Relaxed structures from a DFT study of one Ag atom on free-standing monolayer GaS with one S vacancy in the upper face

They can include metastable forms and reference structures, such as a clean host or a free molecule. Learned potentials proposed many of the starting structures, and made any amorphous part.

A slab (2 Ga and 2 S atoms), relaxed in r2SCAN+rVV10:
4
Lattice="3.5771 0 0 -1.7885 3.0978 0 0 0 19" pbc="T T F"
S 1.789 1.033 7.207
Ga 0 2.065 8.281
Ga 0 2.065 10.719
S 1.789 1.033 11.793

A slab (1 Ag, 32 Ga and 31 S atoms, net moment 1 μB), relaxed in r2SCAN+rVV10:
64
Lattice="14.3082 0 0 -7.1541 12.3913 0 0 0 19" pbc="T T F"
S 12.504 3.103 7.032
S 5.323 9.249 7.031
S 8.927 9.251 7.03
S 1.74 3.092 7.05
S 5.325 3.067 7.069
S 8.918 3.068 7.066
S -0.029 6.198 7.071
S 3.537 6.167 7.059
S 7.123 6.156 7.053
S 10.711 6.173 7.052
S -1.82 9.288 7.068
S 1.762 9.287 7.067
S 7.114 12.322 7.057
S -3.617 12.369 7.068
S -0.034 12.382 7.087
S 3.545 12.369 7.051
Ga 1.726 1.013 8.094
Ga 8.926 1.008 8.149
Ga 12.498 1.028 8.088
Ga -0.034 4.131 8.142
Ga 3.536 4.105 8.134
Ga 7.122 4.096 8.134
Ga 10.71 4.109 8.123
Ga -1.824 7.223 8.138
Ga 1.765 7.223 8.139
Ga 5.334 7.196 8.122
Ga 8.914 7.196 8.117
Ga 7.125 10.235 8.139
Ga -3.625 10.299 8.137
Ga -0.029 10.312 8.144
Ga 3.566 10.304 8.13
Ga 5.318 1.008 8.155
Ga 1.624 1.124 10.523
Ga 12.616 1.16 10.515
Ga 5.293 1.008 10.596
Ga 8.959 1.01 10.59
Ga 3.544 4.123 10.573
Ga 7.122 4.083 10.572
Ga 10.7 4.13 10.563
Ga -0.032 4.178 10.589
Ga -1.829 7.244 10.577
Ga 1.775 7.246 10.577
Ga 5.332 7.174 10.559
Ga 8.922 7.168 10.554
Ga 7.15 10.203 10.588
Ga -3.646 10.313 10.576
Ga -0.024 10.323 10.579
Ga 3.601 10.322 10.568
S 3.419 0.007 11.621
S 10.835 0.016 11.615
S 8.926 3.078 11.648
S 7.126 6.148 11.633
S -1.829 9.313 11.646
S 1.787 9.318 11.643
S -0.027 12.387 11.649
S 1.75 3.14 11.673
S 5.321 3.075 11.655
S -1.823 3.165 11.677
S -0.026 6.241 11.654
S 3.54 6.175 11.653
S 10.711 6.176 11.651
S 5.326 9.207 11.657
S 8.946 9.187 11.667
Ag 7.101 12.302 11.97

A slab (1 Ag, 32 Ga and 31 S atoms, net moment 1 μB), relaxed in r2SCAN+rVV10:
64
Lattice="14.3082 0 0 -7.1541 12.3913 0 0 0 19" pbc="T T F"
Ag -0.052 2.097 6.382
S -5.339 9.263 7.902
S 5.321 9.267 7.908
S -7.108 12.386 7.897
S 3.591 0.01 7.955
S 7.177 0.012 8.023
S 10.781 0.001 8.034
S 1.757 3.107 8.024
S 5.377 3.092 7.98
S 8.964 3.08 7.996
S -0.012 6.189 7.997
S 3.56 6.197 7.97
S 7.158 6.18 7.969
S 10.739 6.178 7.998
S -1.791 9.297 7.976
S 1.775 9.299 7.982
S -1.745 3.058 8.114
Ga 5.366 7.23 9.027
Ga 8.94 7.236 9.041
Ga 7.147 10.241 8.985
Ga -3.593 10.329 9.031
Ga 1.815 0.997 9.112
Ga 5.362 1.025 9.074
Ga 8.981 1.022 9.109
Ga 7.17 4.122 9.059
Ga 10.701 4.139 9.108
Ga 3.618 4.152 9.054
Ga -1.794 7.244 9.073
Ga 1.777 7.242 9.065
Ga -0.008 10.324 9.073
Ga 3.577 10.304 9.076
Ga 12.595 0.927 9.194
Ga 0.016 4.19 9.184
Ga 6.967 10.529 11.449
Ga 5.296 1.034 11.515
Ga 9.045 1.01 11.548
Ga 3.566 4.13 11.5
Ga 7.182 4.113 11.498
Ga 5.363 7.232 11.466
Ga -1.817 7.269 11.512
Ga 1.763 7.253 11.508
Ga 8.903 7.284 11.483
Ga -0.038 10.341 11.509
Ga 3.569 10.33 11.522
Ga -3.669 10.38 11.47
Ga 13.091 0.706 11.585
Ga 1.477 1.08 11.557
Ga 10.796 4.074 11.554
Ga -0.012 4.17 11.616
S 3.411 0.048 12.529
S 3.567 6.208 12.539
S 7.147 6.193 12.542
S 10.706 6.212 12.546
S 8.807 9.402 12.487
S 7.146 0.019 12.556
S -1.726 2.992 12.565
S 1.802 3.149 12.618
S 5.365 3.108 12.559
S 8.968 3.088 12.593
S -0.029 6.263 12.614
S -1.869 9.347 12.554
S 1.754 9.313 12.577
S 5.341 9.261 12.562
S 3.739 12.38 12.552

A slab (1 Ag, 32 Ga and 31 S atoms, net moment 1 μB), relaxed in r2SCAN+rVV10:
64
Lattice="14.3082 0 0 -7.1541 12.3913 0 0 0 19" pbc="T T F"
Ag 7.148 10.275 6.345
S 1.789 3.142 7.927
S -7.105 12.33 7.94
S -3.536 12.387 7.926
S 7.179 0.006 8.013
S 5.381 3.101 7.99
S 8.967 3.084 8.014
S 12.541 3.057 8.043
S -0.013 6.201 7.997
S 3.578 6.212 7.996
S 7.16 6.184 8.009
S 10.729 6.17 8.036
S -1.799 9.293 7.985
S 1.782 9.299 7.993
S 8.92 9.283 8.045
S 3.607 12.384 8.044
S 5.379 9.305 8.061
Ga 1.847 1.071 9.006
Ga 3.574 4.128 9.047
Ga 5.374 1.032 9.062
Ga 8.964 1.029 9.113
Ga 12.583 0.984 9.142
Ga 0.016 4.134 9.088
Ga 7.174 4.105 9.083
Ga 10.757 4.093 9.118
Ga -1.791 7.234 9.086
Ga 1.773 7.235 9.074
Ga 5.37 7.195 9.094
Ga 8.942 7.189 9.112
Ga -0.01 10.325 9.074
Ga 3.533 10.335 9.126
Ga -3.554 10.361 9.063
Ga 7.159 10.348 9.277
Ga 5.301 1.035 11.503
Ga 1.522 1.107 11.46
Ga -0.004 4.14 11.533
Ga 3.571 4.129 11.486
Ga 7.184 4.109 11.523
Ga 1.757 7.239 11.515
Ga 5.359 7.234 11.533
Ga -1.82 7.253 11.522
Ga -0.047 10.335 11.514
Ga -3.67 10.378 11.506
Ga 13.067 0.728 11.555
Ga 9.017 1.008 11.553
Ga 10.793 4.053 11.557
Ga 8.904 7.282 11.556
Ga 3.547 10.322 11.574
Ga 6.949 10.608 11.708
S 3.411 0.064 12.506
S 7.129 0.01 12.563
S -1.701 2.964 12.551
S 1.8 3.137 12.587
S 5.362 3.102 12.563
S 8.964 3.078 12.615
S -0.033 6.22 12.589
S 3.556 6.194 12.562
S 7.144 6.185 12.591
S 10.715 6.191 12.575
S -1.869 9.336 12.566
S 1.728 9.297 12.597
S 8.832 9.402 12.576
S 3.707 12.388 12.551
S 5.295 9.249 12.655

A slab (1 Ag, 32 Ga and 31 S atoms, net moment 1 μB), relaxed in r2SCAN+rVV10:
64
Lattice="14.3082 0 0 -7.1541 12.3913 0 0 0 19" pbc="T T F"
Ag 5.306 11.386 6.382
S 1.789 3.148 7.909
S -7.128 12.354 7.895
S -3.539 12.384 7.904
S 7.173 0.001 7.998
S -1.765 3.055 8.034
S 5.382 3.102 7.97
S 8.969 3.088 7.996
S -0.011 6.204 7.983
S 3.567 6.209 7.97
S 7.165 6.188 7.98
S 10.732 6.169 8.023
S -1.794 9.294 7.976
S 1.788 9.306 7.997
S 5.342 9.315 8.024
S 8.94 9.276 7.955
S 3.633 12.372 8.114
Ga 5.357 1.031 9.042
Ga 1.856 1.08 8.986
Ga 3.576 4.129 9.027
Ga -3.588 10.338 9.031
Ga 8.919 1.053 9.107
Ga 0.019 4.141 9.076
Ga 7.17 4.12 9.059
Ga 10.76 4.102 9.109
Ga -1.792 7.236 9.072
Ga 1.771 7.231 9.065
Ga 5.367 7.181 9.054
Ga 8.947 7.234 9.074
Ga -0.017 10.322 9.073
Ga 7.197 10.321 9.112
Ga 12.649 1.02 9.191
Ga 3.533 10.281 9.183
Ga 5.297 1.038 11.484
Ga 1.515 1.093 11.452
Ga -0.006 4.135 11.522
Ga 3.573 4.13 11.466
Ga 7.184 4.114 11.498
Ga 10.802 4.053 11.548
Ga 1.754 7.238 11.508
Ga 5.36 7.237 11.5
Ga -1.821 7.253 11.509
Ga 8.907 7.286 11.514
Ga -0.049 10.33 11.513
Ga -3.67 10.378 11.47
Ga 13.089 0.702 11.581
Ga 9.025 1.004 11.554
Ga 3.539 10.315 11.616
Ga 6.959 10.57 11.558
S 7.128 0.013 12.546
S 3.413 0.062 12.487
S 5.365 3.104 12.543
S 3.562 6.197 12.54
S 8.819 9.41 12.53
S -1.697 2.963 12.552
S 1.805 3.135 12.564
S 8.964 3.08 12.593
S -0.034 6.216 12.578
S 7.145 6.19 12.559
S 10.711 6.193 12.556
S -1.875 9.336 12.554
S 1.716 9.285 12.614
S 5.329 9.254 12.618
S 3.704 12.389 12.562

A slab (1 Ag, 32 Ga and 31 S atoms, net moment 1 μB), relaxed in r2SCAN+rVV10:
64
Lattice="14.3082 0 0 -7.1541 12.3913 0 0 0 19" pbc="T T F"
S 5.291 9.25 7.102
S -5.308 9.265 7.128
S 3.514 12.362 7.121
S 7.134 0.004 7.222
S -1.781 3.135 7.167
S 1.768 3.103 7.207
S 5.348 3.091 7.237
S 8.945 3.096 7.224
S -3.566 6.193 7.195
S -0.001 6.186 7.249
S 3.558 6.175 7.211
S 7.151 6.197 7.22
S -1.793 9.299 7.244
S 1.777 9.291 7.232
S -3.57 12.373 7.185
S 7.106 12.345 7.29
Ga 7.139 10.097 8.228
Ga 1.831 1.045 8.26
Ga 5.348 1.021 8.302
Ga 8.942 1.018 8.28
Ga 12.364 1.093 8.253
Ga -0.012 4.112 8.315
Ga 3.556 4.127 8.302
Ga 7.15 4.129 8.286
Ga 10.742 4.139 8.28
Ga -1.797 7.226 8.298
Ga 1.79 7.225 8.299
Ga 5.345 7.234 8.269
Ga 8.957 7.232 8.269
Ga -3.601 10.328 8.296
Ga -0.004 10.333 8.299
Ga 3.587 10.333 8.259
Ag -7.131 12.367 10.052
Ga 5.367 1.027 10.746
Ga 8.963 1.028 10.723
Ga 12.367 1.225 10.742
Ga 7.153 4.129 10.718
Ga 3.578 4.16 10.746
Ga 10.728 4.165 10.722
Ga -1.794 7.24 10.734
Ga 1.803 7.246 10.731
Ga 5.362 7.241 10.709
Ga 8.963 7.216 10.709
Ga 7.204 10.01 10.686
Ga -3.609 10.341 10.746
Ga 0.01 10.342 10.73
Ga 3.633 10.361 10.714
Ga 1.97 1.185 10.786
Ga -0.006 4.132 10.763
S 7.164 0.012 11.806
S 10.741 0.015 11.843
S 5.364 3.103 11.8
S 8.947 3.103 11.781
S -3.571 6.206 11.817
S 0.008 6.222 11.801
S 3.583 6.211 11.813
S 7.156 6.198 11.77
S -1.787 9.315 11.791
S 1.821 9.325 11.777
S 5.362 9.272 11.84
S 3.592 0 11.884
S -1.821 3.189 11.884
S 1.8 3.162 11.898
S -5.321 9.225 11.868

A slab (1 Ag, 32 Ga and 31 S atoms, net moment 1 μB), relaxed in r2SCAN+rVV10:
64
Lattice="14.3082 0 0 -7.1541 12.3913 0 0 0 19" pbc="T T F"
S 5.288 9.211 7.002
S 3.473 12.355 7.001
S 8.924 3.091 7.138
S -1.78 3.158 7.068
S 7.145 6.172 7.138
S 10.732 6.189 7.098
S -5.303 9.26 7.068
S 1.759 9.269 7.137
S 1.768 3.062 7.183
S 5.323 3.066 7.234
S 3.545 6.13 7.164
S 0 6.168 7.171
S -1.806 9.296 7.171
S -3.612 12.38 7.183
S -0.067 12.385 7.164
S 7.045 12.321 7.263
Ga 12.316 1.102 8.073
Ga 7.118 10.104 8.073
Ga 3.568 10.314 8.138
Ga 1.755 1.006 8.248
Ga 8.903 1.013 8.185
Ga 7.139 4.114 8.235
Ga 10.727 4.139 8.185
Ga -1.801 7.214 8.209
Ga 1.782 7.211 8.234
Ga 5.335 7.193 8.185
Ga 8.954 7.208 8.185
Ga -0.012 10.319 8.234
Ga 5.327 1.003 8.319
Ga 0.001 4.109 8.277
Ga 3.538 4.101 8.32
Ga -3.589 10.326 8.277
Ga 0.194 0.105 10.222
Ga 12.331 1.209 10.516
Ga 7.219 10.064 10.516
Ga 8.963 1.025 10.625
Ga 10.735 4.156 10.629
Ga -1.778 7.227 10.637
Ga 5.375 7.239 10.626
Ga 8.973 7.208 10.629
Ga 3.625 10.347 10.586
Ag 2.243 1.288 10.716
Ga 0.068 4.134 10.732
Ga 7.145 4.118 10.665
Ga 1.807 7.24 10.669
Ga 0.025 10.326 10.669
Ga -3.534 10.373 10.731
Ga 5.368 0.975 10.774
Ga 3.535 4.151 10.774
S 10.782 0.008 11.692
S -1.8 3.125 11.739
S 8.963 3.092 11.697
S -3.564 6.196 11.726
S -0.005 6.242 11.727
S 7.165 6.205 11.697
S -5.342 9.259 11.739
S -1.745 9.255 11.727
S 1.854 9.324 11.697
S 5.404 9.323 11.692
S 5.378 3.098 11.765
S 3.619 6.263 11.751
S 0.085 12.384 11.751
S 1.782 3.328 11.998
S -3.376 12.26 11.998

A slab (1 Ag, 32 Ga and 31 S atoms, net moment 1 μB), relaxed in r2SCAN+rVV10:
64
Lattice="14.3082 0 0 -7.1541 12.3913 0 0 0 19" pbc="T T F"
S 6.857 12.147 6.966
S -3.349 12.216 7.079
S 5.261 9.146 7.186
S 8.997 9.177 7.213
S 7.143 6.12 7.344
S 10.78 6.108 7.34
S 0.019 6.201 7.339
S 3.566 6.196 7.309
S -1.742 9.203 7.302
S 7.16 0 7.41
S -1.737 3.064 7.365
S 5.345 3.072 7.374
S 8.955 3.05 7.355
S 1.774 9.268 7.351
S 3.516 12.377 7.355
S 1.816 3.147 7.829
Ga 7.099 10.184 8.124
Ag 1.716 0.321 8.179
Ga 12.583 0.91 8.309
Ga 8.967 7.156 8.35
Ga -3.541 10.291 8.303
Ga 5.267 0.956 8.392
Ga 7.166 4.062 8.431
Ga 10.747 4.055 8.429
Ga -1.78 7.207 8.422
Ga 1.804 7.22 8.439
Ga 5.361 7.201 8.389
Ga -0.018 10.298 8.412
Ga 3.594 10.287 8.359
Ga 8.934 1.005 8.468
Ga -0.122 4.251 8.511
Ga 3.732 4.267 8.513
Ga 1.65 2.087 9.889
Ga 7.256 10.142 10.573
Ga 12.695 1.038 10.8
Ga 8.976 7.112 10.781
Ga 5.417 7.285 10.836
Ga -3.602 10.308 10.763
Ga -0.022 10.34 10.842
Ga 3.647 10.351 10.796
Ga 0.926 0.042 10.941
Ga 5.149 1.001 10.852
Ga 8.943 1.026 10.893
Ga 7.157 4.057 10.874
Ga 10.747 4.065 10.874
Ga 3.744 4.356 10.938
Ga -1.798 7.271 10.864
Ga 1.82 7.289 10.892
Ga -0.11 4.332 10.954
S 1.837 3.314 11.789
S 8.956 9.169 11.808
S 7.059 0.016 11.889
S 10.853 0.017 11.873
S -3.546 6.143 11.918
S 7.164 6.154 11.888
S -1.822 9.329 11.917
S 1.829 9.374 11.902
S 5.481 9.378 11.857
S -3.876 12.323 11.882
S -1.752 3.061 11.979
S 5.35 3.061 11.98
S 8.956 3.074 11.984
S -0.001 6.34 12.03
S 3.645 6.367 12.034

A slab (32 Ga and 31 S atoms), relaxed in r2SCAN+rVV10:
63
Lattice="14.3082 0 0 -7.1541 12.3913 0 0 0 19" pbc="T T F"
S -0.002 0.001 7.105
S 7.152 0.005 7.317
S -1.788 3.105 7.282
S 1.785 3.105 7.282
S 5.365 3.1 7.304
S 8.939 3.1 7.304
S -0.002 6.204 7.282
S 3.578 6.195 7.316
S 7.152 6.195 7.304
S 10.727 6.195 7.317
S -5.361 9.293 7.281
S -1.784 9.292 7.281
S 1.781 9.291 7.281
S 5.357 9.293 7.281
S -3.575 12.388 7.281
S 3.571 12.388 7.281
Ga 1.736 1.005 8.286
Ga 12.569 1.005 8.286
Ga 7.152 10.385 8.285
Ga 5.352 1.035 8.375
Ga 8.953 1.035 8.375
Ga -0.002 4.143 8.356
Ga 3.57 4.122 8.375
Ga 7.152 4.132 8.382
Ga 10.735 4.122 8.375
Ga -1.783 7.234 8.369
Ga 1.78 7.234 8.369
Ga 5.37 7.239 8.375
Ga 8.934 7.239 8.375
Ga -3.57 10.322 8.355
Ga -0.002 10.32 8.369
Ga 3.566 10.322 8.355
Ga 1.558 0.903 10.744
Ga 12.747 0.903 10.744
Ga 7.152 10.589 10.742
Ga 5.32 1.035 10.812
Ga 8.985 1.035 10.812
Ga -0.002 4.125 10.791
Ga 3.554 4.094 10.812
Ga 7.152 4.132 10.824
Ga 10.75 4.094 10.812
Ga -1.786 7.233 10.809
Ga 1.782 7.233 10.809
Ga 5.386 7.266 10.812
Ga 8.919 7.266 10.812
Ga -3.585 10.332 10.791
Ga -0.002 10.322 10.809
Ga 3.581 10.332 10.791
S 3.46 0.01 11.829
S 10.845 0.01 11.829
S 1.736 2.997 11.829
S 12.568 2.997 11.829
S 5.428 9.39 11.829
S 8.877 9.39 11.829
S 7.152 0.005 11.863
S 5.354 3.094 11.894
S 8.951 3.094 11.894
S -0.002 6.185 11.884
S 3.578 6.196 11.864
S 7.152 6.208 11.895
S 10.727 6.196 11.864
S -1.801 9.301 11.884
S 1.798 9.301 11.884
